Relaxed structures from a DFT study of the reaction SiMe3* → SiMe2* + Me* (further dissociation; following SiMe3(NMe2) → SiMe3* + NMe2*; the grafted Si is bonded to three Mo of the surface) on bare Mo(110)

They can include metastable forms and reference structures, such as a clean host or a free molecule. Learned potentials proposed many of the starting structures, and made any amorphous part.

A slab (C5H15Mo64NSi), relaxed in r2SCAN+rVV10 with the first 32 atoms held:
86
Lattice="10.8912 0 0 -3.6304 10.2683 0 0 0 25" pbc="T T F"
Mo 0.908 1.284 6
Mo 3.63 1.284 6
Mo 6.353 1.284 6
Mo 9.076 1.284 6
Mo 0 3.851 6
Mo 2.723 3.851 6
Mo 5.446 3.851 6
Mo 8.168 3.851 6
Mo -0.908 6.418 6
Mo 1.815 6.418 6
Mo 4.538 6.418 6
Mo 7.261 6.418 6
Mo -1.815 8.985 6
Mo 0.908 8.985 6
Mo 3.63 8.985 6
Mo 6.353 8.985 6
Mo 0 0 8.223
Mo 2.723 0 8.223
Mo 5.446 0 8.223
Mo 8.168 0 8.223
Mo -0.908 2.567 8.223
Mo 1.815 2.567 8.223
Mo 4.538 2.567 8.223
Mo 7.261 2.567 8.223
Mo -1.815 5.134 8.223
Mo 0.908 5.134 8.223
Mo 3.63 5.134 8.223
Mo 6.353 5.134 8.223
Mo -2.723 7.701 8.223
Mo 0 7.701 8.223
Mo 2.723 7.701 8.223
Mo 5.446 7.701 8.223
Mo 3.636 1.273 10.441
Mo -0.003 3.854 10.448
Mo 8.167 3.852 10.44
Mo 7.267 6.414 10.446
Mo -1.813 8.98 10.45
Mo 0.906 1.283 10.458
Mo 6.348 1.287 10.454
Mo 9.075 1.281 10.452
Mo 2.738 3.841 10.467
Mo 5.433 3.854 10.457
Mo -0.912 6.419 10.453
Mo 1.828 6.417 10.459
Mo 4.527 6.435 10.458
Mo 0.913 8.972 10.454
Mo 3.622 8.991 10.459
Mo 6.347 8.993 10.467
Mo 5.468 7.697 12.545
Mo 5.432 0.025 12.595
Mo 1.784 2.549 12.555
Mo 7.269 2.577 12.56
Mo 9.97 2.581 12.575
Mo -1.805 5.133 12.586
Mo 0.882 5.134 12.567
Mo 3.596 5.083 12.649
Mo 6.387 5.145 12.557
Mo -2.712 7.712 12.594
Mo -0.017 7.707 12.577
Mo -3.61 10.25 12.568
Mo -0.889 10.256 12.58
Mo 8.163 0.02 12.707
Mo 4.578 2.599 12.685
Mo 2.731 7.669 12.703
N 4.094 3.863 14.426
H 9.109 0.155 14.613
H 2.928 6.751 14.618
H 2.123 3.078 14.774
H 6.069 4.654 14.755
Si 2.947 9.46 14.805
C 3.002 3.457 15.321
C 5.18 4.305 15.308
C 2.896 7.614 15.341
C 4.677 10.11 15.336
H 8.159 0.735 15.946
H 5.536 3.485 15.947
H 2.639 4.306 15.918
H 1.979 7.447 15.91
H 5.174 9.337 15.928
H 0.762 9.944 15.942
H 5.443 1.099 15.956
H 3.331 2.662 16.003
H 4.849 5.129 15.953
H 3.767 7.433 15.977
C 5.423 0.013 16.069
H 2.125 10.029 17.083

A slab (C5H15Mo64NSi), relaxed in r2SCAN+rVV10 with the first 32 atoms held:
86
Lattice="10.8912 0 0 -3.6304 10.2683 0 0 0 25" pbc="T T F"
Mo 0.908 1.284 6
Mo 3.63 1.284 6
Mo 6.353 1.284 6
Mo 9.076 1.284 6
Mo 0 3.851 6
Mo 2.723 3.851 6
Mo 5.446 3.851 6
Mo 8.168 3.851 6
Mo -0.908 6.418 6
Mo 1.815 6.418 6
Mo 4.538 6.418 6
Mo 7.261 6.418 6
Mo -1.815 8.985 6
Mo 0.908 8.985 6
Mo 3.63 8.985 6
Mo 6.353 8.985 6
Mo 0 0 8.223
Mo 2.723 0 8.223
Mo 5.446 0 8.223
Mo 8.168 0 8.223
Mo -0.908 2.567 8.223
Mo 1.815 2.567 8.223
Mo 4.538 2.567 8.223
Mo 7.261 2.567 8.223
Mo -1.815 5.134 8.223
Mo 0.908 5.134 8.223
Mo 3.63 5.134 8.223
Mo 6.353 5.134 8.223
Mo -2.723 7.701 8.223
Mo 0 7.701 8.223
Mo 2.723 7.701 8.223
Mo 5.446 7.701 8.223
Mo 0.907 1.284 10.449
Mo 3.643 1.273 10.45
Mo 8.169 3.85 10.448
Mo 0.002 3.85 10.441
Mo -0.907 6.419 10.448
Mo 4.535 6.429 10.438
Mo 6.353 8.988 10.448
Mo 6.338 1.286 10.458
Mo 9.077 1.281 10.454
Mo 2.741 3.841 10.454
Mo 5.432 3.858 10.466
Mo 1.822 6.421 10.456
Mo 7.26 6.419 10.455
Mo -1.817 8.971 10.46
Mo 0.902 8.99 10.463
Mo 3.617 8.989 10.462
Mo 0.905 5.119 12.543
Mo 8.182 -0.001 12.569
Mo 1.792 2.549 12.552
Mo 7.284 2.566 12.569
Mo 9.965 2.571 12.582
Mo -1.805 5.122 12.573
Mo 6.378 5.151 12.557
Mo 2.771 7.661 12.554
Mo 5.439 7.715 12.588
Mo 8.149 7.723 12.579
Mo -0.918 10.256 12.599
Mo 7.26 10.256 12.59
Mo 5.428 0.044 12.703
Mo 4.567 2.615 12.677
Mo 3.602 5.105 12.672
Mo -0.009 7.688 12.696
N 4.112 3.886 14.427
H 6.339 0.199 14.65
H 0.219 6.69 14.562
H 6.106 4.649 14.732
H 2.161 3.079 14.806
Si 0.233 9.393 14.805
C 3.017 3.527 15.335
C 5.21 4.329 15.294
C 0.339 7.536 15.296
C 1.897 10.168 15.364
H 1.309 7.341 15.759
H 2.328 0.83 15.873
H 5.307 0.817 15.916
H 5.558 3.513 15.943
H 2.626 4.41 15.86
H 4.899 5.174 15.921
H -0.463 7.341 16.012
H -1.947 9.465 15.989
H 2.404 9.458 16.023
H 3.359 2.801 16.084
C -1.033 10.059 16.051
H -0.626 9.972 17.065

A slab (C5H15Mo64NSi), relaxed in r2SCAN+rVV10 with the first 32 atoms held:
86
Lattice="10.8912 0 0 -3.6304 10.2683 0 0 0 25" pbc="T T F"
Mo 0.908 1.284 6
Mo 3.63 1.284 6
Mo 6.353 1.284 6
Mo 9.076 1.284 6
Mo 0 3.851 6
Mo 2.723 3.851 6
Mo 5.446 3.851 6
Mo 8.168 3.851 6
Mo -0.908 6.418 6
Mo 1.815 6.418 6
Mo 4.538 6.418 6
Mo 7.261 6.418 6
Mo -1.815 8.985 6
Mo 0.908 8.985 6
Mo 3.63 8.985 6
Mo 6.353 8.985 6
Mo 0 0 8.223
Mo 2.723 0 8.223
Mo 5.446 0 8.223
Mo 8.168 0 8.223
Mo -0.908 2.567 8.223
Mo 1.815 2.567 8.223
Mo 4.538 2.567 8.223
Mo 7.261 2.567 8.223
Mo -1.815 5.134 8.223
Mo 0.908 5.134 8.223
Mo 3.63 5.134 8.223
Mo 6.353 5.134 8.223
Mo -2.723 7.701 8.223
Mo 0 7.701 8.223
Mo 2.723 7.701 8.223
Mo 5.446 7.701 8.223
Mo 3.637 1.273 10.441
Mo -0.003 3.855 10.447
Mo 8.167 3.852 10.439
Mo 7.267 6.415 10.446
Mo 0.907 1.283 10.458
Mo 6.349 1.288 10.453
Mo 9.075 1.281 10.451
Mo 2.737 3.841 10.467
Mo 5.433 3.854 10.456
Mo -0.912 6.42 10.452
Mo 1.827 6.418 10.459
Mo 4.526 6.435 10.458
Mo -1.812 8.981 10.45
Mo 0.913 8.973 10.454
Mo 3.622 8.992 10.459
Mo 6.347 8.993 10.468
Mo 5.468 7.699 12.544
Mo 5.431 0.027 12.595
Mo 1.784 2.55 12.554
Mo 7.271 2.576 12.56
Mo 9.969 2.582 12.575
Mo -1.805 5.134 12.587
Mo 0.882 5.134 12.567
Mo 3.596 5.084 12.649
Mo 6.387 5.144 12.556
Mo -2.713 7.713 12.594
Mo -0.016 7.708 12.577
Mo -3.61 10.251 12.569
Mo -0.889 10.257 12.581
Mo 8.162 0.022 12.709
Mo 4.577 2.599 12.684
Mo 2.732 7.669 12.704
N 4.098 3.867 14.425
H 9.112 0.156 14.606
H 2.929 6.752 14.619
H 6.078 4.65 14.747
H 2.128 3.088 14.779
Si 2.95 9.461 14.804
C 3.009 3.462 15.324
C 5.186 4.313 15.303
C 2.883 7.615 15.341
C 4.686 10.096 15.332
H 2.652 4.311 15.925
H 4.859 5.146 15.939
H 1.957 7.45 15.895
H 5.187 9.312 15.904
H 0.769 9.955 15.943
H 8.176 0.711 15.959
H 5.456 1.105 15.953
H 3.339 2.665 16.002
H 5.538 3.498 15.951
H 3.743 7.434 15.992
C 5.431 0.02 16.069
H 2.131 10.036 17.083

A slab (C5H15Mo64NSi), relaxed in r2SCAN+rVV10 with the first 32 atoms held:
86
Lattice="10.8912 0 0 -3.6304 10.2683 0 0 0 25" pbc="T T F"
Mo 0.908 1.284 6
Mo 3.63 1.284 6
Mo 6.353 1.284 6
Mo 9.076 1.284 6
Mo 0 3.851 6
Mo 2.723 3.851 6
Mo 5.446 3.851 6
Mo 8.168 3.851 6
Mo -0.908 6.418 6
Mo 1.815 6.418 6
Mo 4.538 6.418 6
Mo 7.261 6.418 6
Mo -1.815 8.985 6
Mo 0.908 8.985 6
Mo 3.63 8.985 6
Mo 6.353 8.985 6
Mo 0 0 8.223
Mo 2.723 0 8.223
Mo 5.446 0 8.223
Mo 8.168 0 8.223
Mo -0.908 2.567 8.223
Mo 1.815 2.567 8.223
Mo 4.538 2.567 8.223
Mo 7.261 2.567 8.223
Mo -1.815 5.134 8.223
Mo 0.908 5.134 8.223
Mo 3.63 5.134 8.223
Mo 6.353 5.134 8.223
Mo -2.723 7.701 8.223
Mo 0 7.701 8.223
Mo 2.723 7.701 8.223
Mo 5.446 7.701 8.223
Mo 0.911 1.286 10.448
Mo -0.01 3.84 10.443
Mo 8.163 3.853 10.446
Mo -0.911 6.409 10.445
Mo 1.808 6.397 10.426
Mo 4.534 6.411 10.439
Mo 3.647 1.265 10.461
Mo 6.356 1.282 10.454
Mo 9.075 1.284 10.454
Mo 2.733 3.839 10.465
Mo 5.43 3.854 10.461
Mo 7.257 6.423 10.461
Mo -1.805 8.975 10.464
Mo 0.912 8.989 10.471
Mo 3.638 8.991 10.451
Mo 6.356 8.996 10.453
Mo 2.705 0.004 12.608
Mo -0.916 2.591 12.563
Mo 1.785 2.561 12.558
Mo 7.259 2.58 12.553
Mo -1.787 5.144 12.588
Mo 0.9 5.177 12.564
Mo 6.382 5.153 12.564
Mo 2.739 7.637 12.57
Mo 0.031 7.712 12.647
Mo 5.45 7.725 12.649
Mo 8.151 7.727 12.589
Mo -3.6 10.237 12.572
Mo 8.182 0.023 12.657
Mo 4.586 2.594 12.669
Mo 3.606 5.093 12.671
Mo 1.792 10.235 12.68
N 4.105 3.845 14.421
C 0.191 9.435 14.388
Si 3.886 8.653 14.579
H 8.329 0.976 14.68
H 2.117 3.097 14.756
H 6.089 4.607 14.752
H 0.169 8.387 14.776
H 1.132 9.863 14.808
H -0.636 9.959 14.908
C 7.964 0.13 15.304
C 3.019 3.412 15.308
C 5.203 4.251 15.306
H 7.087 0.519 15.829
H 3.339 2.566 15.931
H 5.559 3.409 15.916
H 2.687 4.227 15.966
H 4.889 5.063 15.973
H 3.146 6.746 16.009
H 5.145 10.216 16.016
C 3.476 7.766 16.202
H 2.675 8.297 16.728
H 4.352 7.746 16.859

A slab (C5H15Mo64NSi), relaxed in r2SCAN+rVV10 with the first 32 atoms held:
86
Lattice="10.8912 0 0 -3.6304 10.2683 0 0 0 25" pbc="T T F"
Mo 0.908 1.284 6
Mo 3.63 1.284 6
Mo 6.353 1.284 6
Mo 9.076 1.284 6
Mo 0 3.851 6
Mo 2.723 3.851 6
Mo 5.446 3.851 6
Mo 8.168 3.851 6
Mo -0.908 6.418 6
Mo 1.815 6.418 6
Mo 4.538 6.418 6
Mo 7.261 6.418 6
Mo -1.815 8.985 6
Mo 0.908 8.985 6
Mo 3.63 8.985 6
Mo 6.353 8.985 6
Mo 0 0 8.223
Mo 2.723 0 8.223
Mo 5.446 0 8.223
Mo 8.168 0 8.223
Mo -0.908 2.567 8.223
Mo 1.815 2.567 8.223
Mo 4.538 2.567 8.223
Mo 7.261 2.567 8.223
Mo -1.815 5.134 8.223
Mo 0.908 5.134 8.223
Mo 3.63 5.134 8.223
Mo 6.353 5.134 8.223
Mo -2.723 7.701 8.223
Mo 0 7.701 8.223
Mo 2.723 7.701 8.223
Mo 5.446 7.701 8.223
Mo 0.911 1.286 10.448
Mo -0.011 3.84 10.443
Mo 8.164 3.854 10.445
Mo -0.911 6.408 10.443
Mo 1.808 6.397 10.425
Mo 4.535 6.411 10.439
Mo 3.637 8.992 10.449
Mo 3.647 1.266 10.461
Mo 6.355 1.282 10.453
Mo 9.075 1.284 10.453
Mo 2.734 3.84 10.463
Mo 5.431 3.854 10.459
Mo 7.258 6.424 10.462
Mo -1.805 8.975 10.463
Mo 0.91 8.989 10.469
Mo 6.357 8.995 10.451
Mo 2.707 0.003 12.608
Mo -0.912 2.591 12.561
Mo 1.789 2.56 12.557
Mo 7.258 2.583 12.554
Mo -1.786 5.145 12.587
Mo 0.9 5.179 12.563
Mo 6.383 5.153 12.563
Mo 2.741 7.64 12.569
Mo 0.029 7.716 12.647
Mo 5.448 7.725 12.645
Mo 8.152 7.727 12.588
Mo -3.599 10.237 12.569
Mo 8.181 0.026 12.656
Mo 4.589 2.594 12.668
Mo 3.603 5.093 12.669
Mo 1.795 10.236 12.682
N 4.099 3.844 14.418
C 0.185 9.435 14.39
Si 3.879 8.661 14.577
H 8.349 0.974 14.678
H 2.119 3.069 14.747
H 6.066 4.648 14.761
H 0.171 8.386 14.776
H 1.131 9.866 14.798
H -0.636 9.954 14.923
C 7.983 0.129 15.304
C 3.014 3.401 15.302
C 5.192 4.255 15.308
H 7.116 0.524 15.84
H 3.341 2.563 15.932
H 5.568 3.408 15.898
H 2.668 4.216 15.951
H 4.861 5.046 15.994
H 3.092 6.772 16.009
H 5.171 10.206 16.006
C 3.485 7.769 16.203
H 4.39 7.687 16.815
H 2.744 8.335 16.776

A slab (C5H15Mo64NSi), relaxed in r2SCAN+rVV10 with the first 32 atoms held:
86
Lattice="10.8912 0 0 -3.6304 10.2683 0 0 0 25" pbc="T T F"
Mo 0.908 1.284 6
Mo 3.63 1.284 6
Mo 6.353 1.284 6
Mo 9.076 1.284 6
Mo 0 3.851 6
Mo 2.723 3.851 6
Mo 5.446 3.851 6
Mo 8.168 3.851 6
Mo -0.908 6.418 6
Mo 1.815 6.418 6
Mo 4.538 6.418 6
Mo 7.261 6.418 6
Mo -1.815 8.985 6
Mo 0.908 8.985 6
Mo 3.63 8.985 6
Mo 6.353 8.985 6
Mo 0 0 8.223
Mo 2.723 0 8.223
Mo 5.446 0 8.223
Mo 8.168 0 8.223
Mo -0.908 2.567 8.223
Mo 1.815 2.567 8.223
Mo 4.538 2.567 8.223
Mo 7.261 2.567 8.223
Mo -1.815 5.134 8.223
Mo 0.908 5.134 8.223
Mo 3.63 5.134 8.223
Mo 6.353 5.134 8.223
Mo -2.723 7.701 8.223
Mo 0 7.701 8.223
Mo 2.723 7.701 8.223
Mo 5.446 7.701 8.223
Mo 9.077 1.283 10.449
Mo -0.014 3.842 10.439
Mo 8.161 3.853 10.445
Mo 1.814 6.396 10.412
Mo 4.53 6.418 10.444
Mo -1.827 8.977 10.438
Mo 3.645 8.986 10.437
Mo 0.918 1.281 10.463
Mo 3.647 1.271 10.47
Mo 6.338 1.283 10.47
Mo 2.743 3.84 10.471
Mo 5.428 3.863 10.455
Mo -0.914 6.424 10.451
Mo 7.254 6.423 10.462
Mo 0.905 8.993 10.47
Mo 6.357 8.993 10.455
Mo 2.748 0.022 12.639
Mo -0.918 2.594 12.57
Mo 1.745 2.595 12.555
Mo 7.254 2.594 12.552
Mo -1.81 5.134 12.585
Mo 6.366 5.148 12.567
Mo 0.898 5.157 12.559
Mo -2.728 7.733 12.598
Mo -0.006 7.688 12.576
Mo 2.693 7.684 12.579
Mo 5.449 7.733 12.635
Mo 1.822 10.221 12.644
Mo -3.577 10.257 12.578
Mo 8.199 0.035 12.655
Mo 3.594 5.107 12.66
Mo 4.566 2.593 12.761
C 4.218 0.677 14.422
N 4.066 3.981 14.454
H 8.289 1.025 14.636
Si 3.838 8.69 14.577
H 3.191 0.347 14.74
H 2.107 3.183 14.814
H 6.056 4.744 14.771
H 4.338 1.68 14.863
H 4.899 0.021 14.987
C 7.914 0.184 15.266
C 2.946 3.656 15.35
C 5.17 4.396 15.328
H 7.034 0.585 15.777
H 2.539 4.556 15.825
H 5.524 3.56 15.949
H 8.715 0.017 15.991
H 4.862 5.216 15.986
H 3.262 2.963 16.143
H 3.202 6.814 16.096
C 3.631 7.805 16.239
H 4.599 7.708 16.74
H 2.969 8.38 16.894

A slab (C5H15Mo64NSi), relaxed in r2SCAN+rVV10 with the first 32 atoms held:
86
Lattice="10.8912 0 0 -3.6304 10.2683 0 0 0 25" pbc="T T F"
Mo 0.908 1.284 6
Mo 3.63 1.284 6
Mo 6.353 1.284 6
Mo 9.076 1.284 6
Mo 0 3.851 6
Mo 2.723 3.851 6
Mo 5.446 3.851 6
Mo 8.168 3.851 6
Mo -0.908 6.418 6
Mo 1.815 6.418 6
Mo 4.538 6.418 6
Mo 7.261 6.418 6
Mo -1.815 8.985 6
Mo 0.908 8.985 6
Mo 3.63 8.985 6
Mo 6.353 8.985 6
Mo 0 0 8.223
Mo 2.723 0 8.223
Mo 5.446 0 8.223
Mo 8.168 0 8.223
Mo -0.908 2.567 8.223
Mo 1.815 2.567 8.223
Mo 4.538 2.567 8.223
Mo 7.261 2.567 8.223
Mo -1.815 5.134 8.223
Mo 0.908 5.134 8.223
Mo 3.63 5.134 8.223
Mo 6.353 5.134 8.223
Mo -2.723 7.701 8.223
Mo 0 7.701 8.223
Mo 2.723 7.701 8.223
Mo 5.446 7.701 8.223
Mo 0.904 1.289 10.446
Mo 6.351 1.289 10.45
Mo 9.088 1.304 10.417
Mo 0.003 3.864 10.443
Mo 8.165 3.852 10.443
Mo -0.914 6.408 10.442
Mo 4.535 6.423 10.438
Mo 6.363 9.001 10.448
Mo 3.651 1.259 10.464
Mo 2.736 3.836 10.462
Mo 5.435 3.851 10.458
Mo 1.822 6.412 10.462
Mo 7.259 6.422 10.459
Mo -1.808 8.979 10.461
Mo 0.916 8.983 10.472
Mo 3.624 8.982 10.459
Mo 2.699 0.008 12.597
Mo 8.136 0.024 12.589
Mo 7.263 2.547 12.577
Mo 1.782 2.552 12.552
Mo 9.955 2.556 12.562
Mo -1.794 5.135 12.584
Mo 6.378 5.147 12.558
Mo 0.871 5.151 12.564
Mo 0.009 7.714 12.615
Mo 5.46 7.725 12.636
Mo 8.15 7.721 12.585
Mo 7.261 10.234 12.581
Mo 5.45 0.008 12.703
Mo 4.586 2.584 12.675
Mo 3.61 5.066 12.652
Mo 2.778 7.592 12.656
N 4.087 3.837 14.418
C 0.202 9.428 14.352
Si 4.05 8.866 14.606
H 2.101 6.987 14.712
H 0.143 8.375 14.727
H 2.103 3.072 14.751
H 6.064 4.616 14.754
H 1.158 9.831 14.769
H -0.6 9.961 14.9
C 2.995 3.416 15.303
C 5.182 4.246 15.304
C 2.763 7.625 15.339
H 5.544 3.404 15.909
H 2.648 4.247 15.933
H 3.36 6.919 15.923
H 9.167 0.019 16.019
H 3.316 2.593 15.955
H 4.86 5.051 15.979
H 2.094 8.169 16.012
C 4.806 9.504 16.219
H 5.308 8.68 16.736
H 4.03 9.9 16.88
